Relaxed point defects in NaMgSiTeSe2 (C2/m)

Each is one defect in a periodic cell, named by the atoms that it adds and removes. Nearby atoms may have rearranged, and its site needn't be the most stable one. Unless it was free, the lattice is the bulk crystal's, which may come from another functional.

Na in place of one Se atom (Mg8Na9Se15Si8Te8, charge -2, atomic moments summing to 0.5 μB), relaxed in r2SCAN:
48
Lattice="-5.4668 -5.8176 7.4617 -5.4668 5.8176 7.4617 -8.2674 -5.8176 -7.9295" pbc="T T T"
Si -8.094 -5.589 -6.562
Na -9.382 -3.661 -4.075
Te -7.799 -5.785 -2.207
Se -11.448 -3.825 -1.977
Se -11.567 -8.123 -1.768
Se -8.01 -1.885 -1.788
Si -10.337 -5.893 -1.67
Mg -10.446 -1.998 -0.294
Mg -6.821 -3.786 -0.199
Mg -3.371 -2.054 -0.008
Si -10.196 -5.804 0.659
Na -11.724 -8.972 1.076
Se -12.776 -2.012 1.249
Te -9.969 0.327 1.243
Se -9.203 -3.828 1.286
Se -5.579 -2.116 1.416
Si -6.966 -0.061 1.436
Se -9.054 -7.565 1.472
Te -12.599 -5.967 1.485
Te -2.367 -0.034 1.901
Na -8.056 2.096 3.35
Na -11.29 -3.527 3.358
Na -7.813 -2.231 3.434
Na -14.802 -2.116 3.398
Na -4.489 -3.551 3.678
Na -11.197 -7.682 3.815
Te -17.097 -6.068 4.749
Te -6.525 0.096 5.34
Se -13.226 -3.896 5.506
Te -10.018 -5.779 5.64
Se -9.929 -1.924 5.595
Se -9.955 1.95 5.649
Se -6.731 -3.965 5.78
Se -6.678 3.897 5.858
Si -8.905 0.008 6.165
Mg -15.582 -4.357 6.264
Si -12.39 -5.843 6.529
Mg -5.741 -1.915 7.108
Mg -12.328 -1.999 7.251
Mg -8.95 -3.825 7.45
Mg -5.497 2.075 7.437
Si -8.808 -0.025 8.467
Se -11.223 -3.776 8.884
Se -7.693 -1.974 8.972
Se -7.653 1.814 9.083
Te -11.187 -0.042 9.2
Na -10.101 -2.578 11.157
Si -11.02 -0.01 13.96

Mg in place of one Si atom (Mg9Na8Se16Si7Te8, charge +2), relaxed in r2SCAN:
48
Lattice="-5.4668 -5.8176 7.4617 -5.4668 5.8176 7.4617 -8.2674 -5.8176 -7.9295" pbc="T T T"
Na -9.263 -3.177 -4.157
Te -7.95 -5.83 -2.674
Se -11.447 -7.754 -2.184
Se -11.443 -3.88 -2.176
Si -10.312 -5.818 -1.774
Se -8.065 -1.915 -1.826
Mg -6.773 -3.722 -0.218
Mg -10.314 -2.267 -0.212
Mg -3.519 -2.12 -0.135
Si -10.059 -5.815 0.555
Si -6.838 0.001 1.027
Se -12.508 -8.793 1.275
Se -8.997 -7.66 1.283
Se -9.004 -3.962 1.27
Se -12.511 -2.819 1.289
Te -12.493 -5.82 1.506
Se -5.712 -1.921 1.524
Te -1.876 0.006 1.504
Mg -12.857 -0.019 1.717
Te -9.232 0.012 1.815
Na -14.734 -2.65 3.319
Na -7.924 -2.334 3.52
Na -7.921 2.338 3.525
Na -11.202 -7.996 3.637
Na -11.205 -3.634 3.635
Na -4.521 -3.577 3.668
Te -6.611 -0.002 5.337
Te -10.04 -5.821 5.469
Se -13.518 -3.891 5.644
Se -10.08 -1.914 5.632
Se -10.085 1.913 5.629
Se -6.715 -3.903 5.736
Se -6.706 3.889 5.749
Si -12.445 -5.817 6.209
Si -8.982 0.001 6.161
Te -17.326 -5.808 6.327
Si -6.105 -5.82 6.763
Mg -5.615 -1.995 7.21
Mg -5.608 1.982 7.231
Mg -8.986 -3.702 7.326
Mg -15.768 -3.536 7.252
Mg -12.229 -2.096 7.259
Si -8.885 0.001 8.443
Se -11.167 -3.903 8.993
Se -7.783 -1.908 8.978
Se -7.783 1.908 8.985
Te -11.239 0.002 9.208
Na -9.979 -2.232 11.14

Mg in place of one Si atom (Mg9Na8Se16Si7Te8, charge -2), relaxed in r2SCAN:
48
Lattice="-5.4668 -5.8176 7.4617 -5.4668 5.8176 7.4617 -8.2674 -5.8176 -7.9295" pbc="T T T"
Mg -8.204 -5.817 -6.357
Na -9.28 -3.409 -4.214
Te -7.957 -5.825 -2.367
Se -11.408 -7.756 -2.083
Se -11.409 -3.878 -2.084
Se -8.036 -1.926 -1.92
Si -10.335 -5.816 -1.574
Mg -13.684 -7.912 -0.458
Mg -13.682 -3.722 -0.449
Mg -6.867 -3.803 -0.304
Mg -10.39 -2.007 -0.325
Mg -3.353 -1.947 -0.038
Si -10.234 -5.817 0.715
Si -6.854 -0.001 0.903
Se -9.095 -3.917 1.248
Se -12.482 -9.487 1.274
Se -9.095 -7.716 1.253
Se -12.478 -2.146 1.283
Se -5.803 -1.968 1.395
Te -12.609 -5.816 1.468
Te -9.215 0.004 1.705
Te -2.607 0.001 2.03
Na -14.744 -2.404 3.258
Na -11.291 -8.083 3.408
Na -11.294 -3.558 3.408
Na -7.885 -2.357 3.557
Na -7.887 2.354 3.556
Na -4.474 -3.486 3.678
Te -16.899 -5.822 5.082
Te -10.031 -5.821 5.297
Te -6.566 -0.011 5.396
Se -13.503 -3.894 5.542
Se -10.021 -1.951 5.684
Se -10.019 1.946 5.682
Se -6.622 -3.869 5.767
Se -6.621 3.859 5.773
Si -12.407 -5.819 6.076
Si -8.931 -0.003 6.18
Mg -15.855 -3.812 7.139
Mg -12.334 -2.018 7.162
Mg -8.818 -3.874 7.42
Si -8.844 0.001 8.467
Se -11.268 -3.851 8.858
Se -7.754 -1.917 9.012
Se -7.753 1.916 9.016
Te -11.222 0.007 9.223
Na -9.942 -2.328 11.141
Si -11.011 -0.003 13.984

Mg in place of one Si atom (Mg9Na8Se16Si7Te8, charge -1, atomic moments summing to 0.5 μB), relaxed in r2SCAN:
48
Lattice="-5.4668 -5.8176 7.4617 -5.4668 5.8176 7.4617 -8.2674 -5.8176 -7.9295" pbc="T T T"
Mg -8.108 -5.819 -6.31
Na -9.276 -3.405 -4.212
Te -7.963 -5.824 -2.384
Se -11.413 -7.753 -2.09
Se -11.411 -3.878 -2.085
Se -8.051 -1.921 -1.92
Si -10.334 -5.817 -1.579
Mg -13.673 -7.848 -0.439
Mg -13.666 -3.786 -0.428
Mg -6.867 -3.803 -0.308
Mg -10.339 -2.065 -0.282
Mg -3.429 -1.979 -0.04
Si -10.222 -5.816 0.714
Si -6.864 -0.002 0.905
Se -12.484 -9.471 1.237
Se -9.08 -7.705 1.267
Se -9.075 -3.929 1.266
Se -12.475 -2.162 1.251
Se -5.812 -1.966 1.411
Te -12.588 -5.817 1.491
Te -9.227 0.005 1.699
Te -2.517 -0.002 1.881
Na -14.737 -2.411 3.26
Na -11.299 -8.096 3.413
Na -11.295 -3.545 3.414
Na -7.906 -2.33 3.543
Na -7.907 2.339 3.54
Na -4.467 -3.472 3.657
Te -16.941 -5.82 5.198
Te -10.037 -5.822 5.304
Te -6.562 -0.007 5.405
Se -13.514 -3.896 5.542
Se -10.02 -1.949 5.676
Se -10.017 1.945 5.675
Se -6.631 -3.868 5.805
Se -6.626 3.863 5.813
Si -12.415 -5.819 6.079
Si -8.933 -0.003 6.186
Mg -15.809 -3.752 7.175
Mg -12.333 -2.019 7.16
Mg -8.896 -3.845 7.418
Si -8.847 -0.001 8.472
Se -11.275 -3.858 8.875
Se -7.757 -1.92 9.009
Se -7.754 1.914 9.017
Te -11.218 0.003 9.231
Na -9.931 -2.347 11.126
Si -11.071 0 13.829

Mg in place of one Te atom (Mg9Na8Se16Si8Te7, charge +2), relaxed in r2SCAN:
48
Lattice="-5.4668 -5.8176 7.4617 -5.4668 5.8176 7.4617 -8.2674 -5.8176 -7.9295" pbc="T T T"
Na -9.215 -3.386 -4.165
Te -7.963 -5.828 -2.309
Se -11.553 -7.679 -2.214
Se -11.547 -3.971 -2.209
Se -7.986 -1.953 -1.882
Si -10.349 -5.829 -1.636
Mg -10.347 -2.293 -0.69
Mg -6.852 -3.804 -0.236
Mg -3.512 -2.015 -0.03
Si -10.303 -5.826 0.664
Si -13.402 -0.006 0.859
Si -7.236 -0.004 1.192
Se -9.199 -7.75 1.251
Se -9.196 -3.906 1.255
Se -12.005 -9.865 1.392
Te -12.712 -5.817 1.388
Se -11.993 -1.77 1.411
Se -5.923 -1.914 1.534
Mg -10.087 0.004 1.929
Te -2.039 0 2.105
Na -14.682 -2.438 3.29
Na -11.306 -7.883 3.511
Na -11.308 -3.764 3.512
Na -4.472 -3.547 3.603
Na -7.805 -2.795 3.665
Na -7.796 2.766 3.659
Te -16.759 -5.827 5.109
Te -6.682 -0.016 5.208
Te -10.08 -5.83 5.62
Se -13.455 -3.885 5.572
Se -10.052 -1.952 5.595
Se -10.056 1.932 5.596
Se -6.513 -3.94 5.981
Se -6.513 3.922 5.982
Si -8.991 -0.009 6.135
Si -12.515 -5.826 6.347
Mg -15.816 -3.541 6.759
Mg -12.321 -2.03 7.219
Mg -5.574 1.779 7.241
Mg -5.565 -1.807 7.253
Mg -8.975 -3.82 7.431
Si -8.874 -0.009 8.427
Se -11.386 -3.914 8.982
Se -7.773 -1.945 8.956
Se -7.78 1.931 8.955
Te -11.244 -0.006 9.215
Na -9.925 -2.285 11.065
Si -10.811 -0.01 13.958

Mg in place of one Te atom (Mg9Na8Se16Si8Te7, charge -2), loosely relaxed in r2SCAN:
48
Lattice="-5.4668 -5.8176 7.4617 -5.4668 5.8176 7.4617 -8.2674 -5.8176 -7.9295" pbc="T T T"
Si -8.242 -5.824 -6.765
Na -9.274 -3.441 -4.133
Te -7.967 -5.836 -2.289
Se -11.367 -7.791 -1.975
Se -11.358 -3.858 -1.971
Se -4.626 -3.62 -1.886
Se -8.065 -1.889 -1.721
Si -10.302 -5.826 -1.438
Mg -6.784 -3.718 -0.23
Mg -10.336 -1.93 -0.25
Mg -3.5 -2.017 -0.106
Si -10.212 -5.826 0.868
Se -12.658 -9.673 1.213
Se -12.667 -1.976 1.22
Se -9.185 -7.841 1.408
Se -9.175 -3.817 1.417
Si -6.954 -0.014 1.462
Te -12.623 -5.818 1.557
Se -5.664 -1.989 1.552
Te -2.317 0.004 1.993
Mg -9.558 -0.009 2.379
Na -14.766 -2.404 3.317
Na -11.364 -7.941 3.536
Na -11.369 -3.694 3.53
Na -4.421 -3.658 3.557
Na -7.72 -2.425 3.641
Na -7.74 2.421 3.626
Te -16.872 -5.834 5.045
Si -9.035 0.009 5.302
Te -6.313 -0.012 5.337
Te -10.126 -5.818 5.622
Se -10.075 -2.196 5.555
Se -13.529 -3.954 5.729
Se -6.586 -3.937 5.764
Se -6.592 3.915 5.764
Si -12.48 -5.83 6.562
Mg -15.808 -3.886 7.188
Mg -12.252 -2.112 7.206
Mg -5.503 -1.977 7.34
Mg -5.498 1.957 7.338
Mg -8.972 -3.805 7.351
Si -8.883 -0.003 7.752
Se -7.808 -1.848 8.723
Se -7.801 1.838 8.725
Te -11.178 -0.013 8.891
Se -11.153 -3.84 9.003
Na -9.873 -2.231 11.031
Si -10.962 -0.012 13.79

Mg in place of one Te atom (Mg9Na8Se16Si8Te7, charge +1, atomic moments summing to 0.4 μB), relaxed in r2SCAN:
48
Lattice="-5.4668 -5.8176 7.4617 -5.4668 5.8176 7.4617 -8.2674 -5.8176 -7.9295" pbc="T T T"
Si -8.122 -5.823 -6.703
Na -9.219 -3.433 -4.15
Te -7.959 -5.832 -2.272
Se -11.499 -7.707 -2.133
Se -11.499 -3.946 -2.141
Se -7.969 -1.943 -1.856
Si -10.338 -5.826 -1.559
Mg -10.321 -2.2 -0.634
Mg -6.82 -3.783 -0.218
Mg -3.487 -2.018 -0.068
Si -10.278 -5.824 0.74
Se -12.312 -9.798 1.306
Se -9.21 -7.795 1.288
Se -9.205 -3.856 1.288
Se -12.312 -1.846 1.311
Si -7.12 -0.007 1.3
Te -12.675 -5.82 1.473
Se -5.772 -1.953 1.483
Mg -10.223 -0.014 1.704
Te -2.197 -0.003 2.046
Na -14.687 -2.394 3.311
Na -11.3 -7.931 3.525
Na -11.306 -3.712 3.519
Na -4.453 -3.52 3.599
Na -7.767 -2.559 3.589
Na -7.775 2.536 3.58
Te -16.828 -5.832 5.065
Te -6.583 -0.012 5.315
Te -10.093 -5.823 5.592
Se -13.441 -3.893 5.602
Se -10.017 -1.933 5.57
Se -10.021 1.916 5.579
Se -6.549 -3.91 5.892
Se -6.554 3.891 5.889
Si -8.935 -0.008 6.126
Si -12.495 -5.825 6.425
Mg -15.788 -3.641 6.83
Mg -12.29 -2.049 7.237
Mg -8.951 -3.816 7.396
Mg -5.488 -1.923 7.379
Mg -5.495 1.898 7.367
Si -8.84 -0.007 8.419
Se -11.245 -3.874 8.938
Se -7.751 -1.943 8.965
Se -7.751 1.931 8.963
Te -11.217 -0.004 9.195
Na -9.92 -2.307 11.059
Si -10.903 -0.011 13.858

Mg in place of one Te atom (Mg9Na8Se16Si8Te7, charge -1, atomic moments summing to 0.3 μB), relaxed in r2SCAN:
48
Lattice="-5.4668 -5.8176 7.4617 -5.4668 5.8176 7.4617 -8.2674 -5.8176 -7.9295" pbc="T T T"
Si -8.18 -5.826 -6.742
Na -9.264 -3.439 -4.161
Te -7.959 -5.834 -2.299
Se -11.43 -7.747 -2.051
Se -11.421 -3.907 -2.05
Se -4.604 -3.631 -1.844
Se -8.066 -1.906 -1.741
Si -10.307 -5.829 -1.494
Mg -10.374 -2.116 -0.393
Mg -6.779 -3.723 -0.225
Mg -3.492 -1.991 -0.081
Si -10.252 -5.828 0.813
Se -12.549 -9.7 1.237
Se -12.561 -1.958 1.239
Se -9.187 -7.806 1.37
Se -9.182 -3.854 1.374
Si -7.015 -0.013 1.382
Te -12.651 -5.823 1.534
Se -5.708 -1.958 1.546
Te -2.271 0.004 1.987
Mg -9.579 -0.002 2.602
Na -14.745 -2.383 3.303
Na -11.355 -7.967 3.536
Na -11.362 -3.68 3.528
Na -4.42 -3.667 3.539
Na -7.727 -2.534 3.636
Na -7.739 2.52 3.635
Te -16.826 -5.831 5.12
Te -6.422 -0.011 5.298
Si -9.058 0.004 5.402
Te -10.12 -5.821 5.587
Se -10.055 -2.189 5.594
Se -13.529 -3.935 5.715
Se -6.557 -3.932 5.805
Se -6.561 3.916 5.803
Si -12.479 -5.829 6.501
Mg -15.841 -3.723 7.058
Mg -12.246 -2.111 7.222
Mg -8.962 -3.831 7.377
Mg -5.505 -1.966 7.368
Mg -5.505 1.953 7.364
Si -8.881 -0.004 7.833
Se -7.805 -1.861 8.762
Se -7.802 1.852 8.762
Te -11.181 -0.012 8.941
Se -11.187 -3.872 9.004
Na -9.88 -2.19 11.013
Si -10.93 -0.009 13.821

Mg in place of one Te atom (Mg9Na8Se16Si8Te7, charge -3, atomic moments summing to 0.3 μB), relaxed in r2SCAN:
48
Lattice="-5.4668 -5.8176 7.4617 -5.4668 5.8176 7.4617 -8.2674 -5.8176 -7.9295" pbc="T T T"
Si -8.256 -5.82 -6.793
Na -9.292 -3.453 -4.135
Te -7.974 -5.83 -2.286
Se -11.339 -7.813 -1.949
Se -11.33 -3.813 -1.94
Se -4.638 -3.637 -1.853
Se -8.052 -1.9 -1.765
Si -10.312 -5.814 -1.443
Mg -6.773 -3.688 -0.195
Mg -3.509 -2.032 -0.103
Mg -10.225 -1.852 -0.135
Si -10.199 -5.815 0.848
Se -12.701 -9.659 1.187
Se -12.682 -1.965 1.205
Se -9.179 -7.796 1.4
Se -9.182 -3.834 1.431
Se -5.635 -1.962 1.539
Si -7.07 -0.039 1.458
Te -12.607 -5.822 1.56
Te -2.328 -0.003 1.966
Mg -9.499 0.06 2.367
Na -14.764 -2.368 3.318
Na -11.322 -8.011 3.495
Na -11.367 -3.691 3.519
Na -4.434 -3.666 3.532
Na -7.76 -2.359 3.598
Na -7.753 2.378 3.593
Te -16.886 -5.82 5.023
Si -9.04 -0.004 5.299
Te -6.286 0 5.369
Te -10.146 -5.833 5.598
Se -10.141 -2.203 5.592
Se -13.545 -3.971 5.717
Se -6.613 -3.933 5.734
Se -6.61 3.914 5.75
Si -12.502 -5.843 6.558
Mg -15.747 -3.941 7.303
Mg -9.01 -3.801 7.344
Mg -12.251 -2.175 7.265
Mg -5.506 -1.976 7.326
Mg -5.484 1.964 7.344
Si -8.861 -0.011 7.753
Se -7.799 -1.856 8.725
Se -7.784 1.827 8.74
Te -11.15 -0.021 8.892
Se -11.107 -3.893 9.008
Na -9.884 -2.215 11.012
Si -10.976 -0.006 13.759

Mg in place of one Se atom (Mg9Na8Se15Si8Te8, charge +2), relaxed in r2SCAN:
48
Lattice="-5.4668 -5.8176 7.4617 -5.4668 5.8176 7.4617 -8.2674 -5.8176 -7.9295" pbc="T T T"
Si -7.948 -5.45 -6.329
Na -9.409 -3.274 -4.138
Te -8.078 -5.789 -2.227
Se -11.538 -7.783 -2.107
Se -11.545 -3.862 -2.053
Se -7.971 -1.924 -1.939
Si -10.498 -5.829 -1.62
Mg -13.751 -3.776 -0.42
Mg -10.324 -2.043 -0.366
Mg -6.881 -3.761 -0.298
Mg -3.285 -1.708 0.155
Si -10.306 -5.852 0.659
Si -6.759 0.022 0.929
Se -9.256 -7.802 1.205
Se -9.22 -3.938 1.245
Te -12.733 -5.937 1.406
Se -5.724 -1.945 1.431
Se -12.478 -1.839 1.47
Te -9.213 0.046 1.494
Te -2.218 0.123 2.131
Na -11.371 -7.987 3.307
Na -11.273 -3.881 3.336
Na -14.808 -2.433 3.256
Na -7.824 -2.503 3.526
Mg -11.305 -0.328 3.472
Na -7.909 2.71 3.626
Na -4.49 -3.663 3.664
Te -16.84 -5.8 5.213
Te -6.659 0.138 5.169
Se -10.35 1.691 5.174
Te -9.894 -5.908 5.425
Se -13.316 -3.89 5.44
Se -10.116 -1.927 5.378
Se -6.568 -3.879 5.932
Si -9.016 0.01 5.94
Si -12.321 -5.844 6.098
Se -6.491 4.027 6.078
Mg -15.575 -3.762 6.833
Mg -5.662 -1.714 7.143
Mg -12.326 -2.048 7.181
Mg -8.826 -3.947 7.466
Si -8.957 0.046 8.254
Se -7.836 -1.845 8.845
Se -11.173 -3.847 8.893
Se -7.858 1.938 8.897
Te -11.306 0.017 9.079
Na -9.967 -2.167 11.153
Si -10.854 0.128 14.204

Mg in place of one Se atom (Mg9Na8Se15Si8Te8, charge +4), loosely relaxed in r2SCAN:
48
Lattice="-5.4668 -5.8176 7.4617 -5.4668 5.8176 7.4617 -8.2674 -5.8176 -7.9295" pbc="T T T"
Si -8.494 -6.194 -6.698
Na -9.424 -3.096 -4.069
Te -8.029 -5.683 -2.231
Se -11.484 -7.758 -2.104
Se -11.528 -3.832 -2.077
Se -7.927 -1.874 -1.916
Si -10.456 -5.786 -1.626
Mg -10.263 -2.027 -0.417
Mg -6.929 -3.745 -0.221
Mg -3.585 -2.084 -0.22
Si -10.301 -5.805 0.656
Si -6.776 0.06 0.976
Se -9.237 -7.735 1.228
Se -9.263 -3.873 1.266
Te -12.731 -5.904 1.374
Se -5.748 -1.914 1.459
Te -9.255 0.09 1.521
Se -12.375 -1.692 1.596
Te -2.333 0.087 2.234
Na -14.783 -2.577 3.31
Na -11.245 -7.8 3.438
Na -11.292 -3.916 3.368
Na -7.835 -2.622 3.524
Na -7.862 2.622 3.509
Na -4.452 -3.519 3.616
Mg -11.123 -0.261 3.689
Te -6.635 0.05 5.123
Te -16.834 -5.765 5.215
Se -10.091 -1.896 5.443
Se -10.184 1.821 5.38
Te -9.897 -5.812 5.465
Se -13.287 -3.819 5.486
Se -6.59 -3.87 5.941
Si -8.943 0.004 6.041
Se -6.545 3.946 5.954
Si -12.324 -5.781 6.148
Mg -15.515 -3.671 6.852
Mg -5.61 -1.713 7.144
Mg -12.305 -1.973 7.24
Mg -5.569 1.796 7.255
Mg -8.882 -3.915 7.48
Si -8.912 0.029 8.342
Se -7.813 1.974 8.834
Se -11.167 -3.826 8.941
Se -7.788 -1.881 8.878
Te -11.268 0.048 9.155
Na -9.962 -2.154 11.119
Si -10.91 0.079 13.918

Mg in place of one Se atom (Mg9Na8Se15Si8Te8, charge -2), loosely relaxed in r2SCAN:
48
Lattice="-5.4668 -5.8176 7.4617 -5.4668 5.8176 7.4617 -8.2674 -5.8176 -7.9295" pbc="T T T"
Si -8.343 -5.598 -6.48
Na -9.475 -3.599 -4.056
Si -10.487 -5.798 -2.109
Te -7.651 -5.756 -2.069
Se -11.619 -8.092 -1.888
Se -11.508 -3.556 -1.949
Se -8.002 -1.869 -1.819
Mg -6.786 -3.705 -0.245
Mg -10.386 -1.883 -0.24
Mg -3.32 -2.043 -0.115
Si -10.219 -5.765 0.267
Se -9.08 -7.584 1.127
Se -9.211 -3.855 1.183
Te -12.563 -5.942 1.291
Si -6.759 -0.079 1.314
Se -5.486 -2.097 1.364
Se -12.832 -1.994 1.383
Te -9.822 0.428 1.734
Te -2.531 -0.05 1.882
Mg -12.079 -0.035 2.945
Na -11.152 -7.951 3.339
Na -11.315 -3.839 3.344
Na -7.884 -2.081 3.289
Na -7.828 2.353 3.379
Na -14.97 -2.294 3.481
Na -4.495 -3.615 3.697
Te -16.9 -5.821 5.214
Te -6.502 0.086 5.268
Te -10.022 -5.844 5.401
Se -9.901 -1.934 5.513
Se -13.333 -3.911 5.59
Se -9.874 1.989 5.605
Se -6.688 -3.928 5.801
Se -6.582 3.987 5.885
Si -8.865 0.015 6.097
Si -12.335 -5.844 6.41
Mg -15.582 -3.727 6.997
Mg -12.198 -2.05 7.198
Mg -5.609 -1.874 7.19
Mg -8.906 -3.86 7.315
Mg -5.454 2.023 7.385
Si -8.771 -0.032 8.401
Se -11.082 -3.798 8.859
Se -7.688 -1.977 8.935
Se -7.635 1.822 9.013
Te -11.13 -0.029 9.2
Na -9.938 -2.248 11.176
Si -10.964 0.086 14.04

Mg in place of one Se atom (Mg9Na8Se15Si8Te8, charge +3, atomic moments summing to 0.4 μB), loosely relaxed in r2SCAN:
48
Lattice="-5.4668 -5.8176 7.4617 -5.4668 5.8176 7.4617 -8.2674 -5.8176 -7.9295" pbc="T T T"
Si -8.216 -5.753 -6.48
Na -9.441 -3.18 -4.108
Te -8.069 -5.715 -2.268
Se -11.521 -7.777 -2.111
Se -11.539 -3.846 -2.056
Se -7.951 -1.897 -1.934
Si -10.483 -5.816 -1.63
Mg -10.289 -2.041 -0.394
Mg -6.892 -3.754 -0.281
Mg -3.347 -1.753 0.098
Si -10.301 -5.835 0.649
Si -6.774 0.043 0.953
Se -9.244 -7.777 1.207
Se -9.238 -3.914 1.249
Te -12.728 -5.926 1.387
Se -5.737 -1.926 1.443
Te -9.239 0.046 1.503
Se -12.434 -1.785 1.566
Te -2.329 0.101 2.175
Na -14.796 -2.498 3.287
Na -11.288 -7.862 3.398
Na -11.263 -3.931 3.366
Na -7.81 -2.549 3.507
Na -4.473 -3.607 3.637
Mg -11.167 -0.385 3.619
Na -7.894 2.664 3.578
Te -6.633 0.105 5.147
Te -16.843 -5.783 5.217
Se -10.313 1.686 5.208
Te -9.893 -5.882 5.447
Se -13.298 -3.855 5.459
Se -10.051 -1.957 5.458
Se -6.584 -3.876 5.923
Si -8.97 0.012 5.985
Se -6.528 3.983 5.999
Si -12.322 -5.815 6.125
Mg -15.546 -3.72 6.83
Mg -5.643 -1.714 7.141
Mg -12.322 -2.014 7.209
Mg -8.883 -3.879 7.424
Mg -5.536 1.92 7.375
Si -8.933 0.056 8.292
Se -11.182 -3.833 8.918
Se -7.82 -1.852 8.858
Se -7.827 1.964 8.882
Te -11.29 0.04 9.097
Na -9.981 -2.17 11.141
Si -10.899 0.09 14.048

Si in place of one Na atom (Mg8Na7Se16Si9Te8, charge +1), relaxed in r2SCAN:
48
Lattice="-5.4668 -5.8176 7.4617 -5.4668 5.8176 7.4617 -8.2674 -5.8176 -7.9295" pbc="T T T"
Si -8.157 -5.826 -6.718
Si -9.379 -3.922 -4
Te -8.044 -5.794 -2.506
Se -11.315 -3.913 -2.219
Se -11.487 -7.801 -2.033
Se -8 -1.865 -1.892
Si -10.371 -5.894 -1.566
Mg -13.757 -7.83 -0.408
Mg -10.272 -1.957 -0.364
Mg -3.58 -2.129 -0.27
Mg -6.863 -3.735 -0.239
Si -10.242 -5.792 0.72
Si -6.807 -0.001 0.971
Se -12.544 -9.712 1.237
Se -9.16 -3.864 1.243
Se -12.576 -1.983 1.171
Se -9.179 -7.726 1.282
Te -12.625 -5.77 1.477
Se -5.696 -1.931 1.452
Te -9.183 0.011 1.725
Te -2.208 0.08 2.205
Na -14.752 -2.536 3.322
Na -11.451 -8.093 3.432
Na -11.294 -3.483 3.431
Na -7.887 -2.351 3.565
Na -7.918 2.386 3.564
Na -4.506 -3.507 3.692
Te -16.913 -5.829 5.124
Te -9.979 -5.803 5.373
Te -6.586 0.013 5.432
Se -13.429 -3.829 5.626
Se -10.128 1.883 5.581
Se -10.071 -1.935 5.685
Se -6.643 3.905 5.846
Se -6.631 -3.869 5.869
Si -12.354 -5.778 6.149
Si -8.972 0.001 6.176
Mg -15.753 -3.815 7.117
Mg -8.918 -3.733 7.387
Mg -12.237 -2.125 7.392
Mg -5.609 2.028 7.497
Si -8.906 0.024 8.463
Se -11.133 -3.925 9.015
Se -7.863 1.997 8.988
Se -7.792 -1.873 9.063
Te -11.291 0.017 9.214
Na -9.93 -2.23 11.143
Si -11.019 0.017 13.854

Si in place of one Na atom (Mg8Na7Se16Si9Te8, charge +3), relaxed in r2SCAN:
48
Lattice="-5.4668 -5.8176 7.4617 -5.4668 5.8176 7.4617 -8.2674 -5.8176 -7.9295" pbc="T T T"
Si -8.241 -5.954 -6.641
Si -9.291 -4.688 -4.123
Se -10.901 -3.908 -2.643
Te -7.972 -6.078 -2.518
Se -11.56 -7.819 -1.992
Se -7.98 -1.852 -1.929
Si -10.347 -5.956 -1.617
Mg -3.649 -2.171 -0.358
Mg -10.144 -1.77 -0.287
Mg -6.832 -3.644 -0.2
Si -10.273 -5.721 0.66
Si -6.79 0.039 0.979
Se -9.226 -7.677 1.227
Se -9.171 -3.819 1.184
Se -12.504 -2.005 1.188
Te -12.66 -5.756 1.423
Se -5.712 -1.897 1.492
Te -9.19 0.146 1.723
Se -13.153 -9.73 1.862
Te -2.348 -0.245 2.194
Na -14.771 -2.885 3.336
Na -11.324 -7.932 3.434
Na -11.219 -3.501 3.417
Na -7.891 -2.293 3.562
Na -7.899 2.523 3.551
Na -4.57 -3.505 3.7
Te -16.868 -5.762 5.228
Te -9.9 -5.779 5.404
Te -6.607 0.142 5.394
Se -10.209 1.876 5.521
Se -13.266 -3.818 5.6
Se -10.081 -1.896 5.634
Se -6.57 3.964 5.897
Se -6.615 -3.816 5.95
Si -9.004 0.04 6.148
Si -12.286 -5.818 6.156
Mg -15.5 -3.743 6.963
Mg -8.958 -3.641 7.329
Mg -5.655 -1.757 7.409
Mg -12.145 -2.168 7.486
Mg -5.759 2.081 7.615
Si -8.971 0 8.434
Se -7.99 2.002 8.983
Se -11.05 -3.942 9.065
Se -7.814 -1.851 9.061
Te -11.356 0.041 9.189
Na -9.939 -2.131 11.171
Si -10.983 0.097 13.933

Si in place of one Na atom (Mg8Na7Se16Si9Te8, charge -1), relaxed in r2SCAN:
48
Lattice="-5.4668 -5.8176 7.4617 -5.4668 5.8176 7.4617 -8.2674 -5.8176 -7.9295" pbc="T T T"
Si -8.215 -5.796 -6.765
Si -9.249 -3.699 -3.372
Te -8.088 -5.921 -2.356
Se -11.547 -7.817 -1.956
Se -11.489 -4.012 -2.002
Se -8.186 -2.331 -1.838
Si -10.418 -5.947 -1.404
Mg -13.75 -7.889 -0.343
Mg -10.345 -2.037 -0.299
Mg -6.864 -3.885 -0.193
Mg -3.457 -1.917 -0.185
Si -6.814 0.022 0.483
Si -10.306 -5.838 0.884
Se -12.621 -1.948 1.214
Se -12.537 -9.734 1.253
Se -5.783 -1.902 1.26
Se -9.227 -7.747 1.441
Se -9.203 -3.918 1.368
Te -9.142 0.004 1.484
Te -12.705 -5.78 1.582
Te -2.327 -0.037 1.894
Na -14.807 -2.416 3.311
Na -11.324 -3.466 3.487
Na -7.89 -2.243 3.523
Na -7.883 2.283 3.531
Na -11.461 -7.968 3.565
Na -4.5 -3.422 3.62
Te -16.83 -5.885 5.061
Te -9.785 -5.686 5.352
Te -6.575 0.026 5.453
Si -12.41 -5.647 5.588
Se -13.424 -3.462 5.627
Se -10.074 1.957 5.633
Se -10.052 -1.868 5.662
Se -6.509 -3.845 5.8
Se -6.539 3.879 5.777
Si -8.964 0.05 6.174
Mg -15.721 -3.81 7.111
Mg -8.899 -3.792 7.342
Mg -12.248 -2.032 7.426
Mg -5.583 2.052 7.532
Si -8.872 0.004 8.455
Se -11.192 -3.954 8.869
Se -7.792 -1.907 9.022
Se -7.85 1.969 9.007
Te -11.244 0.004 9.288
Na -9.781 -2.495 11.108
Si -10.93 0.009 13.791
